Relaxed structures from a DFT study of these cases:
- a 2-atom Pd cluster on α-cristobalite SiO2(101) with 4.9 single silanols per nm²
- a single Pd adatom on α-cristobalite SiO2(101) with 4.9 single silanols per nm²
- a 3-atom Pd cluster on α-cristobalite SiO2(101) with 4.9 single silanols per nm²
- a 4-atom Pd cluster on α-cristobalite SiO2(101) with 4.9 single silanols per nm²
- a 5-atom Pd cluster on α-cristobalite SiO2(101) with 4.9 single silanols per nm²
- a 6-atom Pd cluster on α-cristobalite SiO2(101) with 4.9 single silanols per nm²

They can include metastable forms and reference structures, such as a clean host or a free molecule. Learned potentials proposed many of the starting structures, and made any amorphous part.

A slab (H16O64Pd5Si32, net moment 2 μB), relaxed in PBEsol with the first 40 atoms held:
117
Lattice="12.8567 0 0 -2.0524 12.6918 0 0 0 26.8" pbc="T T F"
H 7.08 2.814 2
H 3.353 5.987 2
H -0.375 9.16 2
H 8.755 12.333 2
H 1.73 0.184 2.474
H 10.859 3.357 2.474
H 7.132 6.53 2.474
H 3.405 9.703 2.474
O 5.86 1.102 3.332
O 2.133 4.275 3.332
O 11.262 7.448 3.332
O 7.535 10.621 3.332
Si 6.589 2.542 3.355
Si 2.862 5.715 3.355
Si -0.866 8.888 3.355
Si 8.264 12.061 3.355
Si 2.254 0.294 3.843
O 9.267 0.518 3.774
Si 11.383 3.467 3.843
O 5.539 3.691 3.774
Si 7.656 6.64 3.843
O 1.812 6.864 3.774
Si 3.929 9.813 3.843
O 10.941 10.037 3.774
O 0 2.816 3.898
O 9.129 5.989 3.898
O 5.402 9.162 3.898
O 1.675 12.335 3.898
Si 5.232 0.017 4.345
O 2.383 1.84 4.29
Si 1.505 3.19 4.345
O 11.512 5.013 4.29
Si 10.634 6.363 4.345
O 7.785 8.186 4.29
Si 6.907 9.536 4.345
O 4.058 11.359 4.29
O 7.806 2.578 4.414
O 4.078 5.75 4.414
O 0.351 8.923 4.414
O 9.48 12.096 4.414
Si 9.103 1.716 4.867
O 10.414 2.67 4.882
Si 5.381 4.892 4.864
O 6.688 5.849 4.881
Si 1.651 8.067 4.854
O 2.963 9.016 4.884
Si 10.784 11.239 4.87
O -0.766 12.196 4.879
O 5.258 0.67 5.83
O 1.543 3.814 5.838
O 6.954 10.137 5.848
O 10.658 6.966 5.857
O 8.868 1.145 6.367
O 5.18 4.338 6.375
O 1.413 7.504 6.359
O 10.62 10.692 6.39
O 1.869 11.595 7.23
Si 4.647 0.356 7.293
O 0.089 2.124 7.27
Si 0.902 3.524 7.293
O 9.302 5.267 7.344
Si 10.061 6.702 7.343
O 5.592 8.432 7.348
Si 6.351 9.866 7.323
O 5.295 11.053 7.647
O 3.57 1.497 7.706
O -0.111 4.734 7.658
O 9.046 7.905 7.727
Si 9.41 1.282 7.896
Si 5.713 4.483 7.906
Si 1.995 7.675 7.86
Si -1.725 10.881 7.928
O 10.884 0.624 8.008
O 3.459 6.991 7.973
O 7.185 3.837 8.064
O -0.241 10.261 8.133
O 9.566 2.834 8.346
O 2.128 9.212 8.33
O 5.829 0.399 8.4
Si 12.387 1.088 8.405
O 2.086 3.527 8.404
Si 8.712 4.215 8.442
O 5.819 6.024 8.397
Si 4.968 7.404 8.441
O 7.523 9.915 8.438
Si 1.308 10.614 8.407
O -1.619 12.435 8.377
O 11.248 6.704 8.461
Si 3.411 2.684 8.806
Si -0.293 5.838 8.834
Si 5.066 12.185 8.79
O 8.405 0.477 8.89
O 4.699 3.649 8.857
O 1.011 6.841 8.874
Si 8.852 9.068 8.859
O 10.127 10.063 8.892
O 12.535 1.729 9.893
O 8.761 4.833 9.946
O 5.051 8.14 9.899
O 1.524 11.331 9.862
H 12.285 2.659 10.043
H 2.459 11.374 10.159
O 4.665 11.457 10.202
O 3.242 2.007 10.304
O -0.496 5.118 10.283
H 9.629 5.062 10.321
H 4.988 10.54 10.304
H 2.944 1.078 10.363
O 8.704 8.469 10.357
Pd 2.521 6.097 10.479
H 7.896 7.964 10.544
H 4.482 7.712 10.622
H 0.307 5.16 10.89
Pd 2.542 3.665 11.557
Pd 4.183 5.509 12.29
Pd 3 7.809 12.365
Pd 1.726 5.615 12.985

A slab (H16O64Pd5Si32, net moment 2 μB), relaxed in rev-vdW-DF2 with the first 40 atoms held:
117
Lattice="12.8567 0 0 -2.0524 12.6918 0 0 0 26.8" pbc="T T F"
H 7.08 2.814 2
H 3.353 5.987 2
H -0.375 9.16 2
H 8.755 12.333 2
H 1.73 0.184 2.474
H 10.859 3.357 2.474
H 7.132 6.53 2.474
H 3.405 9.703 2.474
O 5.86 1.102 3.332
O 2.133 4.275 3.332
O 11.262 7.448 3.332
O 7.535 10.621 3.332
Si 6.589 2.542 3.355
Si 2.862 5.715 3.355
Si -0.866 8.888 3.355
Si 8.264 12.061 3.355
Si 2.254 0.294 3.843
O 9.267 0.518 3.774
Si 11.383 3.467 3.843
O 5.539 3.691 3.774
Si 7.656 6.64 3.843
O 1.812 6.864 3.774
Si 3.929 9.813 3.843
O 10.941 10.037 3.774
O 0 2.816 3.898
O 9.129 5.989 3.898
O 5.402 9.162 3.898
O 1.675 12.335 3.898
Si 5.232 0.017 4.345
O 2.383 1.84 4.29
Si 1.505 3.19 4.345
O 11.512 5.013 4.29
Si 10.634 6.363 4.345
O 7.785 8.186 4.29
Si 6.907 9.536 4.345
O 4.058 11.359 4.29
O 7.806 2.578 4.414
O 4.078 5.75 4.414
O 0.351 8.923 4.414
O 9.48 12.096 4.414
Si 9.102 1.714 4.872
O 10.416 2.671 4.892
Si 5.378 4.888 4.87
O 6.689 5.847 4.892
Si 1.649 8.065 4.861
O 2.964 9.016 4.894
Si 10.781 11.236 4.875
O -0.765 12.195 4.89
O 5.261 0.672 5.833
O 1.54 3.825 5.839
O 6.955 10.162 5.842
O 10.657 6.987 5.851
O 8.865 1.129 6.37
O 5.165 4.309 6.374
O 1.409 7.484 6.363
O 10.598 10.665 6.386
O 1.876 11.585 7.243
Si 4.646 0.354 7.297
O 0.118 2.11 7.274
Si 0.906 3.531 7.3
O 9.317 5.26 7.334
Si 10.052 6.714 7.334
O 5.612 8.423 7.312
Si 6.347 9.877 7.316
O 3.555 1.494 7.697
O -0.13 4.724 7.676
O 9.012 7.899 7.72
O 5.275 11.049 7.66
Si 9.432 1.265 7.893
Si 5.728 4.452 7.899
Si 2.013 7.648 7.859
Si -1.718 10.839 7.919
O 10.908 0.597 7.993
O 7.204 3.795 8.026
O 3.483 6.965 7.959
O -0.234 10.197 8.085
O 9.604 2.822 8.339
O 2.159 9.19 8.328
O 5.827 0.409 8.411
Si 12.417 1.054 8.394
O 2.096 3.55 8.412
Si 8.726 4.194 8.424
O 5.857 6.002 8.368
O 11.25 6.74 8.443
Si 5.002 7.384 8.406
O 7.518 9.933 8.438
Si 1.307 10.577 8.398
O -1.583 12.4 8.356
Si 3.412 2.679 8.806
Si -0.308 5.853 8.836
Si 5.066 12.192 8.804
O 8.421 0.47 8.893
O 4.715 3.632 8.871
O 1.028 6.817 8.882
Si 8.836 9.063 8.861
O 10.131 10.039 8.902
O 12.565 1.679 9.895
O 8.744 4.821 9.93
O 5.107 8.124 9.864
O 1.461 11.286 9.868
H 12.25 2.584 10.071
H 2.373 11.337 10.218
O 4.674 11.482 10.231
H 2.873 1.086 10.349
O 3.228 1.994 10.304
H 9.599 5.036 10.339
O -0.556 5.152 10.29
O 8.671 8.448 10.357
H 5.057 10.599 10.388
Pd 2.547 6.066 10.542
H 7.868 7.932 10.535
H 4.565 7.712 10.603
H 0.215 5.17 10.923
Pd 2.529 3.636 11.669
Pd 4.229 5.488 12.376
Pd 3.045 7.838 12.4
Pd 1.751 5.633 13.104

A slab (H16O64Pd6Si32, net moment 2 μB), relaxed in r2SCAN+rVV10 with the first 40 atoms held:
118
Lattice="12.8567 0 0 -2.0524 12.6918 0 0 0 26.8" pbc="T T F"
H 7.08 2.814 2
H 3.353 5.987 2
H -0.375 9.16 2
H 8.755 12.333 2
H 1.73 0.184 2.474
H 10.859 3.357 2.474
H 7.132 6.53 2.474
H 3.405 9.703 2.474
O 5.86 1.102 3.332
O 2.133 4.275 3.332
O 11.262 7.448 3.332
O 7.535 10.621 3.332
Si 6.589 2.542 3.355
Si 2.862 5.715 3.355
Si -0.866 8.888 3.355
Si 8.264 12.061 3.355
Si 2.254 0.294 3.843
O 9.267 0.518 3.774
Si 11.383 3.467 3.843
O 5.539 3.691 3.774
Si 7.656 6.64 3.843
O 1.812 6.864 3.774
Si 3.929 9.813 3.843
O 10.941 10.037 3.774
O 0 2.816 3.898
O 9.129 5.989 3.898
O 5.402 9.162 3.898
O 1.675 12.335 3.898
Si 5.232 0.017 4.345
O 2.383 1.84 4.29
Si 1.505 3.19 4.345
O 11.512 5.013 4.29
Si 10.634 6.363 4.345
O 7.785 8.186 4.29
Si 6.907 9.536 4.345
O 4.058 11.359 4.29
O 7.806 2.578 4.414
O 4.078 5.75 4.414
O 0.351 8.923 4.414
O 9.48 12.096 4.414
Si 1.648 8.068 4.845
Si 9.102 1.717 4.858
O 10.408 2.672 4.867
Si 5.378 4.894 4.852
O 6.682 5.847 4.866
O 2.957 9.015 4.868
Si 10.781 11.238 4.855
O -0.773 12.195 4.865
O 5.278 0.661 5.822
O 1.505 3.815 5.839
O 10.665 7.001 5.823
O 6.949 10.136 5.843
O 1.412 7.502 6.337
O 8.889 1.148 6.355
O 5.175 4.337 6.354
O 10.606 10.665 6.355
O 9.255 5.297 7.248
O 1.831 11.605 7.192
Si 4.631 0.349 7.261
O 0.093 2.124 7.279
Si 0.882 3.533 7.301
Si 10.021 6.723 7.269
O 5.568 8.441 7.316
Si 6.324 9.871 7.305
O 3.566 1.504 7.628
O 8.99 7.912 7.627
O 5.286 11.065 7.629
O -0.119 4.731 7.718
Si 1.967 7.678 7.844
Si 9.397 1.306 7.888
Si 5.694 4.482 7.881
O 3.432 7.001 7.948
Si -1.743 10.859 7.883
O 7.176 3.877 8.045
O 10.865 0.661 8.053
O -0.264 10.246 8.091
O 9.531 2.863 8.308
O 2.119 9.223 8.279
Si 1.283 10.604 8.35
O -1.644 12.415 8.297
O 5.787 0.368 8.39
Si 12.386 1.079 8.392
O 2.075 3.503 8.399
Si 8.712 4.249 8.368
O 5.775 6.024 8.366
O 11.194 6.747 8.378
Si 4.941 7.415 8.406
O 7.494 9.911 8.425
O 8.365 0.509 8.847
Si 3.397 2.646 8.764
O 4.69 3.609 8.801
Si -0.339 5.924 8.789
O 0.941 6.901 8.825
Si 8.821 9.047 8.767
O 10.086 10.05 8.834
Si 5.05 12.193 8.768
O 8.982 4.876 9.848
O 5.015 8.183 9.834
O 1.492 11.331 9.799
O 12.433 1.736 9.869
H 8.673 5.771 10.037
O 3.148 1.887 10.195
H 0.402 2.059 10.246
Pd 3.058 5.553 10.166
O 8.66 8.212 10.154
H 2.377 11.252 10.179
O 4.707 11.461 10.181
H 3.317 0.936 10.251
O -0.565 5.352 10.306
H 4.996 10.544 10.276
H 11.428 4.961 10.494
H 4.571 7.695 10.584
H 8.499 8.682 10.974
Pd 1.122 5.314 11.849
Pd 3.057 3.451 11.875
Pd 4.777 5.498 12.099
Pd 2.876 7.362 12.101
Pd 2.826 5.243 13.712

A slab (H16O64Pd6Si32, net moment 2 μB), relaxed in r2SCAN+rVV10 with the first 40 atoms held:
118
Lattice="12.8567 0 0 -2.0524 12.6918 0 0 0 26.8" pbc="T T F"
H 7.08 2.814 2
H 3.353 5.987 2
H -0.375 9.16 2
H 8.755 12.333 2
H 1.73 0.184 2.474
H 10.859 3.357 2.474
H 7.132 6.53 2.474
H 3.405 9.703 2.474
O 5.86 1.102 3.332
O 2.133 4.275 3.332
O 11.262 7.448 3.332
O 7.535 10.621 3.332
Si 6.589 2.542 3.355
Si 2.862 5.715 3.355
Si -0.866 8.888 3.355
Si 8.264 12.061 3.355
Si 2.254 0.294 3.843
O 9.267 0.518 3.774
Si 11.383 3.467 3.843
O 5.539 3.691 3.774
Si 7.656 6.64 3.843
O 1.812 6.864 3.774
Si 3.929 9.813 3.843
O 10.941 10.037 3.774
O 0 2.816 3.898
O 9.129 5.989 3.898
O 5.402 9.162 3.898
O 1.675 12.335 3.898
Si 5.232 0.017 4.345
O 2.383 1.84 4.29
Si 1.505 3.19 4.345
O 11.512 5.013 4.29
Si 10.634 6.363 4.345
O 7.785 8.186 4.29
Si 6.907 9.536 4.345
O 4.058 11.359 4.29
O 7.806 2.578 4.414
O 4.078 5.75 4.414
O 0.351 8.923 4.414
O 9.48 12.096 4.414
Si 5.379 4.893 4.844
Si 1.653 8.069 4.848
Si 9.102 1.716 4.851
O 10.406 2.673 4.867
O 6.681 5.848 4.868
O 2.956 9.022 4.865
Si 10.781 11.238 4.856
O -0.774 12.197 4.863
O 5.277 0.675 5.817
O 1.504 3.821 5.837
O 10.626 6.997 5.83
O 6.927 10.155 5.833
O 8.886 1.117 6.335
O 5.18 4.292 6.328
O 1.478 7.5 6.351
O 10.616 10.664 6.356
O 1.825 11.64 7.193
Si 4.627 0.38 7.256
O 0.07 2.175 7.299
Si 0.877 3.573 7.304
O 9.24 5.35 7.33
Si 9.999 6.782 7.302
O 5.537 8.495 7.338
Si 6.306 9.92 7.3
O 3.563 1.537 7.622
O 5.271 11.119 7.623
O -0.093 4.797 7.71
O 8.989 7.984 7.662
Si 5.712 4.474 7.843
Si 9.413 1.302 7.855
Si 1.992 7.712 7.87
Si -1.732 10.88 7.882
O 10.874 0.648 8.03
O 7.175 3.827 8.041
O 3.453 7.036 8.083
O -0.252 10.265 8.098
O 9.559 2.869 8.223
O 5.833 6.032 8.238
O 2.146 9.266 8.268
O -1.617 12.448 8.257
O 5.78 0.418 8.389
Si 12.386 1.09 8.385
O 2.072 3.531 8.401
Si 8.706 4.23 8.363
O 11.2 6.804 8.379
Si 5.008 7.412 8.421
O 7.483 9.987 8.401
Si 1.291 10.635 8.353
O 8.371 0.552 8.842
Si 3.398 2.68 8.753
O 4.681 3.659 8.788
Si -0.335 5.981 8.787
O 0.935 6.97 8.836
Si 8.805 9.133 8.806
O 10.098 10.099 8.848
Si 5.046 12.249 8.761
O 8.923 4.867 9.85
O 1.509 11.358 9.802
O 12.405 1.711 9.878
O 5.26 8.078 9.883
Pd 3.188 5.544 10.121
O 3.186 1.959 10.21
H 2.399 11.279 10.173
O 4.684 11.555 10.189
H 3.35 1.009 10.289
H 0.35 2.09 10.254
O -0.583 5.379 10.289
O 8.617 8.506 10.282
H 5.168 10.762 10.442
H 11.354 5.201 10.525
H 7.74 8.16 10.483
H 8.482 4.444 10.591
H 4.885 7.533 10.634
Pd 3.195 3.622 11.832
Pd 1.089 5.282 11.827
Pd 2.853 7.283 12.017
Pd 4.979 5.661 12.071
Pd 2.884 5.338 13.668

A slab (H16O64Pd6Si32, net moment 2 μB), relaxed in r2SCAN+rVV10 with the first 40 atoms held:
118
Lattice="12.8567 0 0 -2.0524 12.6918 0 0 0 26.8" pbc="T T F"
H 7.08 2.814 2
H 3.353 5.987 2
H -0.375 9.16 2
H 8.755 12.333 2
H 1.73 0.184 2.474
H 10.859 3.357 2.474
H 7.132 6.53 2.474
H 3.405 9.703 2.474
O 5.86 1.102 3.332
O 2.133 4.275 3.332
O 11.262 7.448 3.332
O 7.535 10.621 3.332
Si 6.589 2.542 3.355
Si 2.862 5.715 3.355
Si -0.866 8.888 3.355
Si 8.264 12.061 3.355
Si 2.254 0.294 3.843
O 9.267 0.518 3.774
Si 11.383 3.467 3.843
O 5.539 3.691 3.774
Si 7.656 6.64 3.843
O 1.812 6.864 3.774
Si 3.929 9.813 3.843
O 10.941 10.037 3.774
O 0 2.816 3.898
O 9.129 5.989 3.898
O 5.402 9.162 3.898
O 1.675 12.335 3.898
Si 5.232 0.017 4.345
O 2.383 1.84 4.29
Si 1.505 3.19 4.345
O 11.512 5.013 4.29
Si 10.634 6.363 4.345
O 7.785 8.186 4.29
Si 6.907 9.536 4.345
O 4.058 11.359 4.29
O 7.806 2.578 4.414
O 4.078 5.75 4.414
O 0.351 8.923 4.414
O 9.48 12.096 4.414
Si 10.775 11.239 4.843
Si 9.107 1.718 4.853
O 10.407 2.678 4.863
Si 5.376 4.89 4.855
O 6.68 5.845 4.866
Si 1.65 8.066 4.85
O 2.955 9.017 4.869
O -0.772 12.187 4.868
O 5.287 0.646 5.828
O 1.554 3.839 5.822
O 10.641 7.008 5.824
O 6.928 10.171 5.829
O 8.946 1.126 6.345
O 5.17 4.31 6.348
O 10.531 10.659 6.331
O 1.447 7.502 6.357
O 0.164 2.136 7.232
Si 4.689 0.37 7.298
Si 0.94 3.552 7.28
O 9.27 5.344 7.317
Si 10.036 6.763 7.297
O 5.611 8.474 7.319
Si 6.34 9.92 7.31
O 1.895 11.623 7.279
O 3.633 1.544 7.643
O -0.085 4.744 7.66
O 9.048 7.97 7.697
O 5.303 11.098 7.689
Si -1.707 10.855 7.807
Si 9.48 1.336 7.863
Si 5.718 4.469 7.866
Si 2.018 7.67 7.86
O -0.246 10.18 7.87
O 7.194 3.836 7.999
O 3.49 7.049 8.002
O 10.956 0.708 8.065
O 9.611 2.905 8.222
O -1.552 12.406 8.21
Si 12.497 1.078 8.349
O 5.849 6.025 8.279
O 2.099 9.211 8.339
Si 1.247 10.595 8.346
O 5.858 0.411 8.408
O 2.113 3.567 8.392
Si 8.711 4.239 8.371
O 11.268 6.79 8.351
Si 5.02 7.404 8.386
O 7.544 9.972 8.388
Si -0.31 5.909 8.747
O 8.455 0.571 8.84
Si 3.42 2.686 8.772
O 4.7 3.671 8.841
Si 8.84 9.119 8.822
Si 5.136 12.262 8.816
O 1.021 6.838 8.858
O 10.159 10.092 8.854
O -0.156 1.726 9.828
O 1.314 11.344 9.786
O 8.76 4.82 9.882
O 5.063 8.024 9.884
H 0.733 1.647 10.199
O 3.063 1.99 10.199
O -0.714 5.231 10.193
H 9.617 4.906 10.31
H 5.914 8.073 10.333
O 8.554 8.523 10.295
O 5.013 11.649 10.304
H 3.457 1.126 10.368
H 4.41 10.915 10.444
H -0.216 4.474 10.519
H 0.873 10.844 10.524
Pd -1.395 9.592 10.743
Pd 0.919 8.239 10.906
H 9.334 8.376 10.87
Pd 11.634 6.993 11.594
Pd 0.398 10.084 12.628
Pd 11.1 8.839 13.246
Pd 0.546 7.598 13.477

A slab (H16O64Pd6Si32, net moment 2 μB), relaxed in r2SCAN+rVV10 with the first 40 atoms held:
118
Lattice="12.8567 0 0 -2.0524 12.6918 0 0 0 26.8" pbc="T T F"
H 7.08 2.814 2
H 3.353 5.987 2
H -0.375 9.16 2
H 8.755 12.333 2
H 1.73 0.184 2.474
H 10.859 3.357 2.474
H 7.132 6.53 2.474
H 3.405 9.703 2.474
O 5.86 1.102 3.332
O 2.133 4.275 3.332
O 11.262 7.448 3.332
O 7.535 10.621 3.332
Si 6.589 2.542 3.355
Si 2.862 5.715 3.355
Si -0.866 8.888 3.355
Si 8.264 12.061 3.355
Si 2.254 0.294 3.843
O 9.267 0.518 3.774
Si 11.383 3.467 3.843
O 5.539 3.691 3.774
Si 7.656 6.64 3.843
O 1.812 6.864 3.774
Si 3.929 9.813 3.843
O 10.941 10.037 3.774
O 0 2.816 3.898
O 9.129 5.989 3.898
O 5.402 9.162 3.898
O 1.675 12.335 3.898
Si 5.232 0.017 4.345
O 2.383 1.84 4.29
Si 1.505 3.19 4.345
O 11.512 5.013 4.29
Si 10.634 6.363 4.345
O 7.785 8.186 4.29
Si 6.907 9.536 4.345
O 4.058 11.359 4.29
O 7.806 2.578 4.414
O 4.078 5.75 4.414
O 0.351 8.923 4.414
O 9.48 12.096 4.414
Si 9.107 1.721 4.843
Si 5.38 4.896 4.848
O 10.407 2.677 4.865
O 6.682 5.849 4.864
Si 1.651 8.065 4.858
O 2.953 9.021 4.863
Si 10.777 11.237 4.855
O -0.775 12.191 4.864
O 5.226 0.639 5.841
O 1.532 3.824 5.824
O 10.648 6.977 5.835
O 6.937 10.185 5.82
O 8.909 1.134 6.331
O 5.2 4.329 6.349
O 1.476 7.495 6.36
O 10.56 10.67 6.351
O 0.056 2.171 7.248
O 5.523 8.471 7.205
Si 4.582 0.38 7.298
Si 0.854 3.582 7.263
O 9.214 5.338 7.329
Si 10.006 6.749 7.293
Si 6.28 9.9 7.26
O 1.736 11.665 7.284
O -0.15 4.8 7.587
O 8.994 7.964 7.614
O 5.228 11.068 7.625
O 3.596 1.598 7.689
Si 9.423 1.327 7.85
Si 5.683 4.535 7.879
Si 1.96 7.691 7.898
Si 11.061 10.854 7.882
O 10.884 0.692 8.067
O 7.147 3.869 8.106
O 3.445 7.095 8.122
O -0.338 10.196 8.066
O 9.543 2.889 8.241
O 5.833 6.089 8.28
O 2.051 9.252 8.297
O -1.649 12.418 8.27
O 5.762 0.343 8.41
Si 12.42 1.097 8.366
O 2.012 3.576 8.387
Si 8.701 4.26 8.428
O 11.182 6.783 8.403
Si 4.99 7.466 8.366
O 7.432 9.937 8.392
Si 1.183 10.613 8.398
O 8.369 0.524 8.78
Si 3.356 2.774 8.779
O 4.606 3.787 8.817
Si -0.358 5.906 8.758
O 0.934 6.871 8.843
Si 8.753 9.082 8.762
O 10.015 10.086 8.849
Si 5.054 12.21 8.758
O -0.151 1.701 9.85
O 5.217 8.189 9.812
O 8.965 4.951 9.879
O 1.236 11.269 9.875
H -0.416 2.608 10.046
Pd 6.978 2.369 10.115
O -0.607 5.131 10.168
H 6.116 8.129 10.168
O 8.388 8.36 10.176
O 4.87 11.496 10.22
H 2.057 11.616 10.239
O 3.146 2.166 10.282
H 5.027 10.545 10.293
H 8.81 7.518 10.376
H 2.284 1.776 10.476
H 11.332 5.138 10.466
H 8.595 4.406 10.64
Pd 4.848 2.11 11.793
Pd 6.986 0.501 11.866
Pd 6.572 4.154 11.951
Pd 8.732 2.583 12.096
Pd 6.62 2.257 13.66

A slab (H16O64Pd6Si32, net moment 2 μB), relaxed in PBEsol with the first 40 atoms held:
118
Lattice="12.8567 0 0 -2.0524 12.6918 0 0 0 26.8" pbc="T T F"
H 7.08 2.814 2
H 3.353 5.987 2
H -0.375 9.16 2
H 8.755 12.333 2
H 1.73 0.184 2.474
H 10.859 3.357 2.474
H 7.132 6.53 2.474
H 3.405 9.703 2.474
O 5.86 1.102 3.332
O 2.133 4.275 3.332
O 11.262 7.448 3.332
O 7.535 10.621 3.332
Si 6.589 2.542 3.355
Si 2.862 5.715 3.355
Si -0.866 8.888 3.355
Si 8.264 12.061 3.355
Si 2.254 0.294 3.843
O 9.267 0.518 3.774
Si 11.383 3.467 3.843
O 5.539 3.691 3.774
Si 7.656 6.64 3.843
O 1.812 6.864 3.774
Si 3.929 9.813 3.843
O 10.941 10.037 3.774
O 0 2.816 3.898
O 9.129 5.989 3.898
O 5.402 9.162 3.898
O 1.675 12.335 3.898
Si 5.232 0.017 4.345
O 2.383 1.84 4.29
Si 1.505 3.19 4.345
O 11.512 5.013 4.29
Si 10.634 6.363 4.345
O 7.785 8.186 4.29
Si 6.907 9.536 4.345
O 4.058 11.359 4.29
O 7.806 2.578 4.414
O 4.078 5.75 4.414
O 0.351 8.923 4.414
O 9.48 12.096 4.414
Si 9.111 1.717 4.866
O 10.412 2.682 4.878
Si 5.378 4.888 4.87
O 6.686 5.846 4.881
Si 1.653 8.066 4.866
O 2.961 9.019 4.884
Si 10.776 11.239 4.854
O -0.765 12.186 4.884
O 5.292 0.627 5.844
O 1.551 3.851 5.825
O 10.636 7.004 5.834
O 6.926 10.165 5.841
O 8.969 1.132 6.371
O 5.165 4.315 6.375
O 1.458 7.521 6.392
O 10.514 10.677 6.354
O 0.153 2.146 7.238
Si 4.694 0.37 7.324
Si 0.933 3.566 7.289
O 9.232 5.362 7.348
Si 10.021 6.773 7.311
Si 6.333 9.924 7.33
O 1.883 11.628 7.344
O 5.593 8.477 7.351
O 3.634 1.559 7.637
O -0.094 4.762 7.673
O 9.041 7.998 7.699
O 5.298 11.114 7.702
Si -1.719 10.877 7.836
Si 9.482 1.362 7.903
Si 5.698 4.471 7.909
Si 2.006 7.692 7.913
O -0.263 10.179 7.887
O 7.174 3.827 8.062
O 3.477 7.067 8.093
O 10.96 0.74 8.16
O 9.611 2.936 8.259
O 5.837 6.028 8.332
O -1.549 12.427 8.255
O 5.858 0.429 8.447
Si 12.511 1.115 8.403
O 2.109 3.592 8.405
Si 8.69 4.262 8.427
O 11.252 6.808 8.374
O 2.081 9.23 8.421
O 7.533 9.989 8.422
Si 1.213 10.614 8.419
Si 5.019 7.421 8.45
Si 3.4 2.68 8.788
Si -0.333 5.912 8.784
Si 5.139 12.269 8.849
O 8.451 0.595 8.88
O 4.681 3.67 8.897
O 1.002 6.849 8.913
Si 8.829 9.124 8.855
O 10.149 10.114 8.903
O -0.072 1.793 9.866
O 8.74 4.837 9.944
O 1.229 11.367 9.865
O 5.113 8.048 9.95
H 0.869 1.768 10.151
O 2.983 1.941 10.191
O -0.762 5.197 10.213
H 3.301 1.022 10.297
H 9.613 5.057 10.317
O 8.542 8.512 10.328
O 5.029 11.649 10.342
H 5.995 8.079 10.364
H -0.371 4.337 10.459
H 4.511 10.837 10.46
H 0.789 10.814 10.599
Pd -1.453 9.492 10.718
Pd 0.866 8.207 10.922
H 9.356 8.412 10.904
Pd 11.615 6.919 11.602
Pd 0.289 10.057 12.602
Pd 11.017 8.765 13.21
Pd 0.498 7.602 13.471

A slab (H16O64Pd6Si32, net moment 2 μB), relaxed in rev-vdW-DF2 with the first 40 atoms held:
118
Lattice="12.8567 0 0 -2.0524 12.6918 0 0 0 26.8" pbc="T T F"
H 7.08 2.814 2
H 3.353 5.987 2
H -0.375 9.16 2
H 8.755 12.333 2
H 1.73 0.184 2.474
H 10.859 3.357 2.474
H 7.132 6.53 2.474
H 3.405 9.703 2.474
O 5.86 1.102 3.332
O 2.133 4.275 3.332
O 11.262 7.448 3.332
O 7.535 10.621 3.332
Si 6.589 2.542 3.355
Si 2.862 5.715 3.355
Si -0.866 8.888 3.355
Si 8.264 12.061 3.355
Si 2.254 0.294 3.843
O 9.267 0.518 3.774
Si 11.383 3.467 3.843
O 5.539 3.691 3.774
Si 7.656 6.64 3.843
O 1.812 6.864 3.774
Si 3.929 9.813 3.843
O 10.941 10.037 3.774
O 0 2.816 3.898
O 9.129 5.989 3.898
O 5.402 9.162 3.898
O 1.675 12.335 3.898
Si 5.232 0.017 4.345
O 2.383 1.84 4.29
Si 1.505 3.19 4.345
O 11.512 5.013 4.29
Si 10.634 6.363 4.345
O 7.785 8.186 4.29
Si 6.907 9.536 4.345
O 4.058 11.359 4.29
O 7.806 2.578 4.414
O 4.078 5.75 4.414
O 0.351 8.923 4.414
O 9.48 12.096 4.414
Si 9.108 1.714 4.872
O 10.415 2.679 4.888
Si 5.377 4.886 4.874
O 6.688 5.846 4.891
Si 1.651 8.062 4.87
O 2.962 9.019 4.895
Si 10.775 11.236 4.862
O -0.765 12.187 4.893
O 5.291 0.652 5.839
O 1.552 3.846 5.833
O 10.642 7.014 5.835
O 6.925 10.178 5.839
O 8.941 1.115 6.372
O 5.157 4.298 6.374
O 1.44 7.49 6.384
O 10.521 10.65 6.359
Si 4.682 0.376 7.314
O 0.165 2.124 7.255
Si 0.932 3.556 7.298
O 9.266 5.33 7.334
Si 10.024 6.764 7.313
O 5.608 8.463 7.341
Si 6.33 9.924 7.327
O 1.889 11.618 7.298
O 3.608 1.551 7.65
O -0.114 4.746 7.674
O 9.015 7.97 7.705
O 5.275 11.1 7.707
Si -1.701 10.836 7.842
Si 9.485 1.32 7.899
Si 5.72 4.45 7.9
Si 2.023 7.655 7.895
O -0.238 10.139 7.898
O 7.198 3.792 8.023
O 3.495 7.009 8.039
O 10.962 0.671 8.103
O 9.64 2.895 8.265
O 5.88 6.012 8.32
O -1.526 12.392 8.258
O 5.844 0.432 8.446
Si 12.506 1.066 8.393
O 2.103 3.593 8.426
Si 8.714 4.225 8.409
O 11.254 6.815 8.386
Si 5.029 7.39 8.428
O 2.131 9.204 8.377
O 7.538 10 8.416
Si 1.256 10.585 8.383
Si 3.403 2.683 8.805
Si -0.33 5.908 8.783
O 8.452 0.563 8.891
O 4.7 3.66 8.896
O 1.014 6.835 8.911
Si 8.821 9.114 8.854
O 10.168 10.069 8.91
Si 5.118 12.259 8.857
O 1.314 11.34 9.832
O -0.148 1.729 9.878
O 8.744 4.815 9.927
O 5.071 8.017 9.935
H 0.761 1.67 10.235
O 3.019 1.964 10.229
O -0.751 5.215 10.232
O 8.508 8.501 10.328
H 3.398 1.078 10.38
H 9.61 4.921 10.356
H 5.935 8.058 10.384
O 4.991 11.636 10.352
H -0.293 4.405 10.521
H 4.388 10.887 10.483
H 0.897 10.819 10.584
Pd -1.402 9.547 10.833
H 9.289 8.337 10.914
Pd 0.934 8.198 11.031
Pd 11.624 6.945 11.712
Pd 0.384 10.075 12.731
Pd 11.067 8.808 13.359
Pd 0.556 7.578 13.608
